Relaxed structures: Cc Cu2SnS3(010) on Pnma NdScO3(100)

2 cells of Cu2SnS3(010) on 2 of NdScO3(100), with [101] along [010]; the film is strained by +4.8% and +2.9% in the plane and −2.9% along its normal. The learned potential PET-MAD placed the film on the substrate, for up to three pairs of terminations. DFT then relaxed up to 6 Å on each side of the interface, with the rest of the substrate held and the rest of the film rigid, and the same atoms of each slab alone.

The interface (32 Cu, 28 Nd, 84 O, 48 S, 28 Sc and 16 Sn atoms), relaxed in r2SCAN+rVV10:
236
Lattice="0 8.0038 0 -11.1428 0 0 0 0 56" pbc="T T F"
O -7.517 0.116 7.441
O -1.946 0.116 7.441
O -7.517 3.89 7.441
O -1.946 3.89 7.441
O -10.66 2.003 8.049
O -5.089 2.003 8.049
Nd -8.282 6.007 8.123
Nd -2.711 6.007 8.123
Sc -5.738 0.096 8.387
Sc -0.167 0.096 8.387
Sc -5.738 3.91 8.386
Sc -0.167 3.91 8.386
O -5.933 6.005 8.401
O -0.361 6.005 8.401
Nd -8.391 2.006 8.515
Nd -2.82 2.006 8.515
O -9.533 4.393 9.512
O -3.962 4.393 9.512
O -9.535 7.613 9.513
O -3.963 7.613 9.513
O -6.669 0.385 10.122
O -1.097 0.385 10.122
O -6.671 3.614 10.12
O -1.1 3.614 10.12
Nd -11.047 6.004 10.909
Nd -5.476 6.004 10.909
O -8.92 2.002 11.024
O -3.348 2.002 11.024
Sc -8.395 0.015 11.235
Sc -2.824 0.015 11.235
Sc -8.395 3.989 11.236
Sc -2.824 3.989 11.236
O -7.826 6.004 11.367
O -2.254 6.004 11.367
Nd -5.65 2.002 11.574
Nd -0.079 2.002 11.574
O -10.042 4.459 12.427
O -4.471 4.459 12.427
O -10.042 7.546 12.427
O -4.471 7.546 12.427
O -7.257 0.458 13.017
O -1.685 0.458 13.017
O -7.257 3.544 13.017
O -1.685 3.544 13.017
Nd -8.441 6.003 13.843
Nd -2.87 6.003 13.843
O -10.536 2.001 13.939
O -4.965 2.001 13.939
Sc -5.571 0 14.171
Sc 0 0 14.171
Sc -5.571 4.002 14.171
Sc 0 4.002 14.171
O -6.178 6.003 14.403
O -0.606 6.003 14.403
Nd -8.273 2.001 14.499
Nd -2.701 2.001 14.499
O -9.458 4.459 15.325
O -3.886 4.459 15.325
O -9.458 7.546 15.325
O -3.886 7.546 15.325
O -6.672 0.458 15.915
O -1.1 0.458 15.915
O -6.672 3.544 15.915
O -1.1 3.544 15.915
Nd -11.059 6.003 16.741
Nd -5.487 6.003 16.741
O -8.963 2.001 16.837
O -3.392 2.001 16.837
Sc -8.357 0 17.069
Sc -2.786 0 17.069
Sc -8.357 4.002 17.069
Sc -2.786 4.002 17.069
O -7.751 6.003 17.301
O -2.179 6.003 17.301
Nd -5.656 2.001 17.397
Nd -0.084 2.001 17.397
O -10.042 4.459 18.223
O -4.471 4.459 18.223
O -10.042 7.546 18.223
O -4.471 7.546 18.223
O -7.257 0.458 18.813
O -1.685 0.458 18.813
O -7.257 3.544 18.813
O -1.685 3.544 18.813
Nd -8.441 6.003 19.639
Nd -2.87 6.003 19.639
O -10.536 2.001 19.734
O -4.965 2.001 19.734
Sc -5.571 0 19.967
Sc 0 0 19.967
Sc -5.571 4.002 19.967
Sc 0 4.002 19.967
O -6.178 6.003 20.199
O -0.606 6.003 20.199
Nd -8.273 2.001 20.294
Nd -2.701 2.001 20.294
O -9.458 4.459 21.121
O -3.886 4.459 21.121
O -9.458 7.546 21.121
O -3.886 7.546 21.121
O -1.119 0.423 21.714
O -6.691 0.494 21.683
O -6.691 3.508 21.683
O -1.119 3.581 21.715
Nd -11.129 6.003 22.528
Nd -5.436 6.003 22.523
O -8.951 2.001 22.617
O -3.387 2.002 22.626
Sc -8.348 0.013 22.832
Sc -8.347 3.989 22.833
Sc -2.803 0.028 22.925
Sc -2.803 3.974 22.925
O -7.722 6.002 23.018
Nd -0.096 2.002 23.146
Nd -5.69 2.001 23.198
O -2.291 6.003 23.258
O -4.618 4.224 23.876
O -10.042 4.446 23.928
O -10.042 7.56 23.926
O -4.621 7.785 23.872
O -1.617 0.554 24.606
O -1.619 3.455 24.612
O -7.302 0.49 24.675
O -7.302 3.507 24.674
Nd -8.3 6.004 25.322
O -10.451 2.003 25.533
Sc -11.034 4.011 25.63
Sc -11.036 7.998 25.627
Sc -5.474 4.096 25.715
O -6.022 6.003 25.713
Nd -2.725 5.996 25.712
Sc -5.47 7.907 25.714
O -0.439 6.004 25.845
O -5.28 1.999 26.148
Nd -8.269 1.995 26.19
Nd -2.667 1.997 26.269
O -3.7 4.132 26.561
O -3.695 7.865 26.55
O -9.421 4.565 26.768
O -9.414 7.455 26.763
Sn -10.482 6.012 27.899
S -6.785 0.028 28.149
S -1.001 0.055 28.1
S -6.808 3.982 28.135
S -0.994 3.952 28.116
Sn -5.414 2.018 28.313
Cu -5.714 5.994 28.451
Cu -0.016 1.997 28.57
S -3.801 6.012 29.684
S -9.285 2.016 29.841
Cu -2.57 4.07 29.792
Cu -2.528 7.932 29.838
S -3.636 1.988 29.894
Cu -8.206 7.989 30.015
Cu -8.191 4.043 30.055
S -9.342 6.008 30.052
Sn -10.93 1.883 31.636
S -1.086 4.111 31.641
Sn -5.294 5.892 31.609
S -6.574 0.1 31.676
Cu -5.22 2.035 31.692
S -6.65 3.862 31.736
S -1.171 7.863 31.708
Cu -10.917 6.029 31.751
Cu -2.495 0.047 33.548
Cu -8.067 4.049 33.548
S -3.919 1.891 33.591
S -9.49 5.893 33.591
S -9.427 2.094 33.661
Sn -2.527 3.906 33.686
S -3.855 6.096 33.661
Sn -8.098 7.908 33.686
S -6.564 3.991 35.319
S -0.993 7.993 35.319
Cu -5.359 1.99 35.397
Cu -10.931 5.992 35.397
Cu -10.932 1.986 35.461
S -0.987 3.992 35.543
Cu -5.361 5.988 35.461
S -6.559 7.994 35.543
S -3.857 2.091 37.201
Sn -8.099 3.906 37.181
S -9.428 6.093 37.201
Sn -2.528 7.908 37.181
Cu -8.072 0.04 37.304
S -9.489 1.889 37.268
Cu -2.5 4.042 37.304
S -3.918 5.891 37.268
Cu -10.852 2.048 39.118
Cu -5.281 6.05 39.118
S -1.069 0.093 39.231
S -1.133 3.892 39.16
S -6.641 4.095 39.231
S -6.705 7.894 39.16
Sn -5.313 1.905 39.255
Sn -10.884 5.907 39.255
S -9.35 1.99 40.888
S -3.779 5.992 40.888
Cu -8.146 3.987 41.03
Cu -2.574 3.991 40.966
Cu -8.145 7.992 40.966
Cu -2.575 7.989 41.03
S -3.773 1.992 41.113
S -9.345 5.993 41.113
S -6.642 0.09 42.771
Sn -10.885 1.905 42.751
S -6.704 3.89 42.837
S -1.071 4.092 42.771
Sn -5.314 5.907 42.751
S -1.132 7.892 42.837
Cu -5.286 2.041 42.873
Cu -10.857 6.043 42.873
S -3.897 1.886 44.689
S -9.468 5.888 44.689
Cu -2.461 0.052 44.821
S -9.397 2.086 44.768
Sn -2.501 3.894 44.833
Cu -8.033 4.054 44.821
S -3.825 6.088 44.768
Sn -8.073 7.896 44.833
S -6.412 3.974 46.484
S -0.841 7.976 46.484
Cu -10.855 1.997 46.643
Cu -5.216 1.958 46.611
Cu -10.787 5.96 46.611
Cu -5.284 5.999 46.643
S -0.922 3.997 46.667
S -6.494 7.999 46.667
Sn -2.887 0.041 47.755
Sn -8.458 4.043 47.755
Cu -8.433 0.023 47.863
Cu -2.861 4.025 47.863
S -9.431 1.958 48.452
S -3.86 2.104 48.489
S -3.86 5.96 48.452
S -9.432 6.106 48.489

The strained slab of Cc Cu2SnS3(010) alone (32 Cu, 48 S and 16 Sn atoms), relaxed in r2SCAN+rVV10:
96
Lattice="0 8.0038 0 -11.1428 0 0 0 0 33.6" pbc="T T F"
S -1.06 0.108 6.526
S -6.631 4.11 6.526
S -1.065 3.922 6.57
S -6.637 7.924 6.57
Cu -0.05 2.008 7.13
Cu -5.622 6.01 7.13
Sn -5.681 2.026 7.255
Sn -0.109 6.027 7.256
S -9.264 1.983 8.351
Cu -8.004 3.938 8.372
Cu -2.505 3.991 8.357
S -3.693 5.985 8.351
Cu -2.432 7.939 8.372
Cu -8.076 7.992 8.357
S -3.631 1.962 8.519
S -9.203 5.963 8.519
Sn -10.842 1.874 10.192
Cu -5.21 2.04 10.212
Sn -5.271 5.876 10.192
Cu -10.782 6.042 10.212
S -6.587 0.056 10.255
S -6.666 3.87 10.309
S -1.016 4.058 10.255
S -1.095 7.872 10.309
Cu -2.48 0.03 12.133
Cu -8.052 4.032 12.133
S -3.904 1.874 12.175
S -9.412 2.077 12.246
S -9.476 5.876 12.175
S -3.84 6.079 12.246
Sn -2.512 3.889 12.271
Sn -8.084 7.891 12.271
S -6.55 3.974 13.903
S -0.978 7.976 13.903
Cu -10.917 1.969 14.045
Cu -5.344 1.973 13.981
Cu -10.916 5.974 13.981
Cu -5.346 5.971 14.045
S -0.972 3.975 14.128
S -6.544 7.977 14.128
S -3.842 2.074 15.786
Sn -8.084 3.889 15.766
S -9.413 6.076 15.786
Sn -2.513 7.891 15.766
Cu -8.057 0.023 15.889
S -9.475 1.872 15.852
Cu -2.486 4.025 15.889
S -3.903 5.874 15.852
Cu -10.837 2.031 17.703
S -1.118 3.875 17.745
Cu -5.266 6.033 17.703
S -6.69 7.877 17.745
S -1.055 0.076 17.816
Sn -5.298 1.888 17.84
S -6.626 4.078 17.816
Sn -10.869 5.89 17.84
S -9.335 1.973 19.473
S -3.764 5.975 19.473
Cu -8.132 3.97 19.615
Cu -2.559 3.974 19.551
Cu -8.13 7.975 19.551
Cu -2.56 7.972 19.615
S -3.758 1.974 19.698
S -9.33 5.976 19.698
Sn -10.87 1.888 21.335
Sn -5.299 5.889 21.335
S -6.627 0.073 21.356
S -6.689 3.873 21.422
S -1.056 4.075 21.356
S -1.117 7.875 21.422
Cu -5.271 2.024 21.458
Cu -10.843 6.026 21.458
S -3.882 1.869 23.274
S -9.454 5.871 23.274
Cu -2.446 0.035 23.405
S -9.382 2.069 23.352
Sn -2.486 3.877 23.418
Cu -8.018 4.037 23.405
S -3.81 6.071 23.352
Sn -8.058 7.879 23.418
S -6.397 3.957 25.069
S -0.826 7.959 25.069
Cu -5.201 1.941 25.195
Cu -10.84 1.98 25.228
Cu -10.772 5.943 25.195
Cu -5.269 5.982 25.228
S -0.907 3.98 25.252
S -6.479 7.981 25.252
Sn -2.872 0.024 26.339
Sn -8.443 4.026 26.339
Cu -8.418 0.006 26.448
Cu -2.846 4.008 26.448
S -9.416 1.941 27.036
S -3.845 5.943 27.036
S -3.845 2.087 27.073
S -9.417 6.088 27.073

The interface (32 Cu, 28 Nd, 84 O, 48 S, 28 Sc and 16 Sn atoms), relaxed in r2SCAN+rVV10:
236
Lattice="0 8.0038 0 -11.1428 0 0 0 0 57.6" pbc="T T F"
O -7.517 0.116 7.186
O -1.946 0.116 7.186
O -7.517 3.89 7.186
O -1.946 3.89 7.186
O -10.66 2.003 7.794
O -5.089 2.003 7.794
Nd -8.282 6.007 7.868
Nd -2.711 6.007 7.868
Sc -5.738 0.096 8.132
Sc -0.167 0.096 8.132
Sc -5.738 3.91 8.131
Sc -0.167 3.91 8.131
O -5.933 6.005 8.146
O -0.361 6.005 8.146
Nd -8.391 2.006 8.259
Nd -2.82 2.006 8.259
O -9.533 4.393 9.257
O -3.962 4.393 9.257
O -9.535 7.613 9.258
O -3.963 7.613 9.258
O -6.669 0.385 9.867
O -1.097 0.385 9.867
O -6.671 3.614 9.865
O -1.1 3.614 9.865
Nd -11.047 6.004 10.653
Nd -5.476 6.004 10.653
O -8.92 2.002 10.769
O -3.348 2.002 10.769
Sc -8.395 0.015 10.98
Sc -2.824 0.015 10.98
Sc -8.395 3.989 10.98
Sc -2.824 3.989 10.98
O -7.826 6.004 11.112
O -2.254 6.004 11.112
Nd -5.65 2.002 11.319
Nd -0.079 2.002 11.319
O -10.042 4.459 12.172
O -4.471 4.459 12.172
O -10.042 7.546 12.172
O -4.471 7.546 12.172
O -7.257 0.458 12.762
O -1.685 0.458 12.762
O -7.257 3.544 12.762
O -1.685 3.544 12.762
Nd -8.441 6.003 13.588
Nd -2.87 6.003 13.588
O -10.536 2.001 13.684
O -4.965 2.001 13.684
Sc -5.571 0 13.916
Sc 0 0 13.916
Sc -5.571 4.002 13.916
Sc 0 4.002 13.916
O -6.178 6.003 14.148
O -0.606 6.003 14.148
Nd -8.273 2.001 14.244
Nd -2.701 2.001 14.244
O -9.458 4.459 15.07
O -3.886 4.459 15.07
O -9.458 7.546 15.07
O -3.886 7.546 15.07
O -6.672 0.458 15.66
O -1.1 0.458 15.66
O -6.672 3.544 15.66
O -1.1 3.544 15.66
Nd -11.059 6.003 16.486
Nd -5.487 6.003 16.486
O -8.963 2.001 16.581
O -3.392 2.001 16.581
Sc -8.357 0 16.814
Sc -2.786 0 16.814
Sc -8.357 4.002 16.814
Sc -2.786 4.002 16.814
O -7.751 6.003 17.046
O -2.179 6.003 17.046
Nd -5.656 2.001 17.142
Nd -0.084 2.001 17.142
O -10.042 4.459 17.968
O -4.471 4.459 17.968
O -10.042 7.546 17.968
O -4.471 7.546 17.968
O -7.257 0.458 18.558
O -1.685 0.458 18.558
O -7.257 3.544 18.558
O -1.685 3.544 18.558
Nd -8.441 6.003 19.384
Nd -2.87 6.003 19.384
O -10.536 2.001 19.479
O -4.965 2.001 19.479
Sc -5.571 0 19.712
Sc 0 0 19.712
Sc -5.571 4.002 19.712
Sc 0 4.002 19.712
O -6.178 6.003 19.944
O -0.606 6.003 19.944
Nd -8.273 2.001 20.039
Nd -2.701 2.001 20.039
O -9.458 4.459 20.866
O -3.886 4.459 20.866
O -9.458 7.546 20.866
O -3.886 7.546 20.866
O -6.687 0.445 21.449
O -1.11 0.43 21.449
O -6.684 3.565 21.444
O -1.117 3.556 21.455
Nd -11.083 6.02 22.262
Nd -5.503 5.98 22.259
O -8.953 1.995 22.395
O -3.383 2 22.373
Sc -8.355 4.006 22.612
Sc -2.787 3.991 22.635
Sc -8.35 8.003 22.623
Sc -2.788 8 22.62
Nd -5.667 2.005 22.925
Nd -0.103 1.993 22.922
O -7.773 6.002 22.875
O -2.208 5.996 22.863
O -10.116 4.403 23.652
O -4.533 7.565 23.675
O -4.474 4.458 23.77
O -10.032 7.55 23.761
O -7.241 3.533 24.341
O -7.287 0.461 24.413
O -1.688 0.459 24.353
O -1.754 3.539 24.441
O -10.658 2.007 25.22
O -5.01 1.987 25.193
Nd -2.842 5.95 25.224
Nd -8.402 6.058 25.239
Sc -11.078 4.082 25.364
Sc -5.493 7.924 25.384
Sc -0.006 7.932 25.447
Sc -5.569 4.055 25.469
O -0.589 5.975 25.595
O -6.166 6.015 25.66
Nd -8.461 2.031 25.801
Nd -2.859 1.962 25.906
O -9.339 4.223 26.321
O -3.765 7.772 26.35
O -9.311 7.838 26.643
O -3.782 4.21 26.674
S -1.03 0.515 27.715
S -6.598 3.154 27.703
Cu -8.527 4.239 28.09
Cu -3.028 7.641 28.148
Sn -4.552 4.014 28.683
Sn -10.059 7.864 28.669
S -3.275 2.012 29.171
S -9.257 2.16 29.319
S -8.807 5.897 29.452
S -3.766 6.228 29.569
Cu -4.598 0.478 29.992
Cu -10.189 4.254 30.015
S -0.559 0.053 31.139
S -6.122 4.111 31.134
Cu -2.018 1.825 31.16
Sn -7.596 2.102 31.246
S -0.797 3.878 31.244
S -6.334 7.997 31.223
Cu -7.448 5.942 31.346
Sn -1.943 6.035 31.346
S -3.564 2.036 32.891
S -9.15 6.048 32.928
Cu -10.337 0.045 33.037
Cu -4.767 0.048 32.973
Cu -10.339 4.05 32.973
Cu -4.766 4.046 33.037
S -9.139 2.051 33.119
S -3.568 6.053 33.119
S -6.27 0.149 34.778
Sn -2.027 1.964 34.757
S -6.208 3.949 34.844
S -0.698 4.151 34.778
Sn -7.599 5.966 34.757
S -0.637 7.951 34.844
Cu -7.626 2.1 34.88
Cu -2.055 6.102 34.88
Cu -10.417 0.106 36.694
S -8.993 1.951 36.736
Cu -4.846 4.108 36.694
S -3.422 5.952 36.736
S -3.486 2.153 36.807
Sn -10.385 3.965 36.832
S -9.057 6.155 36.807
Sn -4.814 7.967 36.832
S -0.776 0.048 38.465
Cu -7.553 2.049 38.542
S -6.348 4.05 38.465
Cu -1.981 6.051 38.542
Cu -1.98 2.046 38.607
Cu -7.551 6.047 38.607
S -6.353 0.05 38.689
S -0.782 4.052 38.689
S -9.056 2.15 40.347
Sn -4.813 3.965 40.327
S -3.484 6.152 40.347
Sn -10.384 7.967 40.327
Cu -4.84 0.099 40.45
S -3.423 1.948 40.413
Cu -10.412 4.101 40.45
S -8.994 5.95 40.413
Cu -2.06 2.107 42.264
S -0.636 3.952 42.306
Cu -7.631 6.109 42.264
S -6.207 7.954 42.306
S -0.7 0.152 42.377
Sn -7.599 1.964 42.401
S -6.271 4.154 42.377
Sn -2.028 5.966 42.401
S -3.562 2.049 44.034
S -9.133 6.051 44.034
Cu -4.767 0.048 44.112
Cu -10.339 4.05 44.112
Cu -10.337 0.045 44.176
Cu -4.766 4.046 44.176
S -9.139 2.051 44.259
S -3.568 6.053 44.259
S -6.244 0.142 45.926
Sn -2.035 1.973 45.909
S -0.673 4.144 45.926
Sn -7.607 5.975 45.909
Cu -7.63 2.01 46.028
S -6.288 3.916 45.951
Cu -2.058 6.012 46.028
S -0.717 7.918 45.951
Cu -10.112 0.008 47.305
Cu -4.54 4.01 47.305
S -9.161 2.001 47.786
S -3.59 6.003 47.786
S -3.41 2.192 47.945
S -8.981 6.194 47.945
Sn -4.853 0.119 48.06
Sn -10.425 4.121 48.06
Cu -7.562 1.451 49.059
Cu -1.991 5.453 49.059
S -6.041 0.383 50.056
S -0.47 4.385 50.056

The strained slab of Cc Cu2SnS3(010) alone (32 Cu, 48 S and 16 Sn atoms), relaxed in r2SCAN+rVV10:
96
Lattice="0 8.0038 0 -11.1428 0 0 0 0 36" pbc="T T F"
S -0.661 0.235 6.515
S -6.233 4.236 6.515
Cu -2.163 1.298 7.543
Cu -7.735 5.3 7.543
Sn -5.038 4 8.512
Sn -10.61 8.002 8.511
S -9.169 2.075 8.632
S -3.598 6.077 8.632
S -3.768 1.881 8.791
S -9.339 5.883 8.791
Cu -10.294 3.9 9.281
Cu -4.723 7.902 9.281
Cu -2.239 1.863 10.543
Cu -7.81 5.865 10.543
S -0.838 0.016 10.648
S -0.893 3.773 10.628
S -6.409 4.018 10.648
S -6.464 7.775 10.628
Sn -7.771 1.846 10.661
Sn -2.199 5.848 10.661
S -3.743 1.905 12.336
S -9.314 5.907 12.336
Cu -10.494 3.909 12.389
Cu -4.923 7.911 12.389
S -9.294 1.909 12.536
Cu -4.921 3.905 12.453
S -3.723 5.911 12.536
Cu -10.492 7.907 12.453
S -6.425 0.008 14.194
Sn -2.182 1.823 14.173
S -0.854 4.01 14.194
Sn -7.754 5.825 14.173
Cu -7.781 1.959 14.296
S -6.364 3.808 14.26
Cu -2.21 5.961 14.296
S -0.792 7.81 14.26
Cu -5.001 3.967 16.11
Cu -10.572 7.969 16.11
S -9.148 1.809 16.152
S -3.641 2.012 16.223
Sn -10.54 3.824 16.248
S -3.577 5.811 16.152
S -9.212 6.014 16.223
Sn -4.969 7.826 16.248
S -6.503 3.909 17.881
S -0.932 7.911 17.881
Cu -7.708 1.908 17.959
Cu -2.135 1.904 18.023
Cu -7.707 5.906 18.023
Cu -2.137 5.91 17.959
S -0.937 3.91 18.105
S -6.509 7.912 18.105
Sn -4.968 3.824 19.743
Sn -10.54 7.825 19.743
S -3.578 1.807 19.829
S -9.211 2.009 19.763
S -9.149 5.809 19.829
S -3.639 6.011 19.763
Cu -10.567 3.96 19.866
Cu -4.996 7.962 19.866
Cu -2.215 1.966 21.68
S -0.791 3.81 21.722
Cu -7.787 5.968 21.68
S -6.363 7.812 21.722
S -0.855 0.011 21.793
Sn -7.755 1.823 21.817
S -6.427 4.013 21.793
Sn -2.183 5.825 21.817
S -3.717 1.908 23.45
Cu -10.494 3.909 23.528
S -9.289 5.91 23.45
Cu -4.923 7.911 23.528
Cu -4.921 3.905 23.592
Cu -10.492 7.907 23.592
S -9.294 1.909 23.675
S -3.723 5.911 23.675
S -6.4 0.001 25.341
Sn -2.191 1.831 25.325
S -0.828 4.003 25.341
Sn -7.762 5.833 25.325
Cu -7.785 1.868 25.444
S -6.443 3.775 25.366
Cu -2.214 5.87 25.444
S -0.872 7.777 25.366
Cu -4.696 3.869 26.721
Cu -10.267 7.87 26.721
S -9.317 1.86 27.203
S -3.745 5.862 27.203
S -3.565 2.05 27.361
S -9.137 6.052 27.361
Sn -10.58 3.979 27.476
Sn -5.008 7.981 27.476
Cu -7.718 1.31 28.475
Cu -2.146 5.312 28.475
S -6.197 0.242 29.471
S -0.625 4.244 29.471
